Relaxed point defects in SiCd2O4 (Fddd)

Each is one defect in a periodic cell, named by the atoms that it adds and removes. Nearby atoms may have rearranged, and its site needn't be the most stable one. Unless it was free, the lattice is the bulk crystal's, which may come from another functional.

One interstitial H atom (Cd32HO64Si16, charge +1), loosely relaxed in r2SCAN:
113
Lattice="3.0066 -5.9353 -9.8144 -3.0066 -5.9353 9.8144 -12.0266 0 0" pbc="T T T"
O -3.087 -5.505 -7.581
O -9.203 -5.321 -7.565
O 0.218 -6.561 -7.223
O -5.783 -6.544 -7.143
Cd 0.764 -4.455 -6.788
H -2.579 -5.873 -6.746
Cd -5.289 -4.449 -6.73
Si -0.779 -7.398 -6.236
Si -6.755 -7.408 -6.136
O -1.882 -6.401 -5.519
Cd -8.277 -4.433 -5.483
O -5.824 -8.276 -5.102
O 0.05 -8.174 -5.063
O -7.691 -6.526 -5.122
Cd -2.163 -4.265 -5.115
O -10.345 -5.317 -4.721
O -4.268 -5.248 -4.684
O -6.208 -3.567 -4.682
O -0.1 -3.471 -4.69
Cd -9.772 -7.396 -4.333
Cd -3.786 -7.378 -4.328
Si -5.255 -4.417 -3.658
Si 0.766 -4.436 -3.687
Cd -6.773 -7.415 -3.029
Cd -0.717 -7.435 -2.961
O -0.271 -5.315 -2.772
O -6.169 -5.33 -2.654
O -7.35 -9.504 -2.649
O -1.313 -9.505 -2.634
O -10.333 -3.618 -2.619
O -4.323 -3.543 -2.635
O -10.688 -8.305 -2.258
O -2.819 -6.564 -2.265
O -8.834 -6.547 -2.263
O -7.711 -2.356 -2.272
O -1.679 -2.371 -2.259
O -4.712 -8.298 -2.229
Cd -11.266 -10.396 -1.873
Cd -5.275 -10.381 -1.873
Cd -8.251 -4.456 -1.873
Cd -2.272 -4.454 -1.819
Si -6.771 -1.483 -1.259
Si -9.76 -7.424 -1.233
Si -3.757 -7.428 -1.222
Si -0.746 -1.498 -1.237
Cd -8.293 -10.395 -0.586
Cd -2.22 -10.382 -0.592
Cd -11.267 -4.456 -0.573
Cd -5.27 -4.472 -0.562
O -8.828 -8.289 -0.197
O -2.827 -8.298 -0.189
O -4.689 -6.557 -0.193
O -10.72 -6.547 -0.237
O -11.842 -2.369 -0.204
O -5.83 -2.367 -0.244
O -7.698 -0.619 -0.214
O -1.684 -0.613 -0.229
O -10.338 -11.269 0.21
O -4.273 -11.232 0.196
O -0.167 -9.505 0.203
O -7.349 -5.362 0.187
O -1.304 -5.32 0.215
O -9.185 -3.58 0.214
O -3.192 -3.603 0.207
O -6.251 -9.591 0.307
Cd -3.738 -1.494 0.509
Cd -6.758 -7.451 0.587
Cd -0.753 -7.418 0.596
Cd -9.787 -1.492 0.566
Si -11.271 -10.387 1.229
Si -5.2 -10.401 1.241
Si -8.284 -4.505 1.223
Si -2.252 -4.461 1.244
Cd -6.843 -1.64 1.762
Cd -9.774 -7.439 1.87
Cd -3.763 -7.44 1.895
Cd -0.733 -1.484 1.857
O -9.237 -5.36 2.236
O -4.365 -9.553 2.344
O -10.329 -9.52 2.253
O -3.182 -5.341 2.26
O -7.336 -3.671 2.272
O -1.332 -3.568 2.271
O -11.844 -6.551 2.649
O -5.839 -6.551 2.638
O -4.667 -2.396 2.564
O -7.664 -8.34 2.69
O -1.709 -8.281 2.665
O -10.686 -2.353 2.651
Cd -11.281 -4.452 3.032
Cd -5.247 -4.466 3.031
Si -12.794 -7.399 3.681
Si -6.771 -7.395 3.685
Cd -8.273 -4.434 4.341
Cd -2.268 -4.372 4.336
O -11.866 -8.283 4.708
O -7.737 -6.525 4.679
O -1.674 -6.489 4.696
O -5.8 -8.163 4.763
O -10.36 -5.293 5.101
O -4.312 -5.247 5.097
O -12.243 -3.553 5.122
O -6.181 -3.508 5.109
Cd -9.789 -7.396 5.46
Cd -3.712 -7.314 5.498
Si -11.297 -4.435 6.137
Si -5.265 -4.4 6.129
Cd -12.774 -7.433 6.775
Cd -6.761 -7.384 6.796
O -6.207 -5.289 7.132
O -12.22 -5.326 7.156
O -2.806 -6.558 7.564
O -8.84 -6.53 7.552
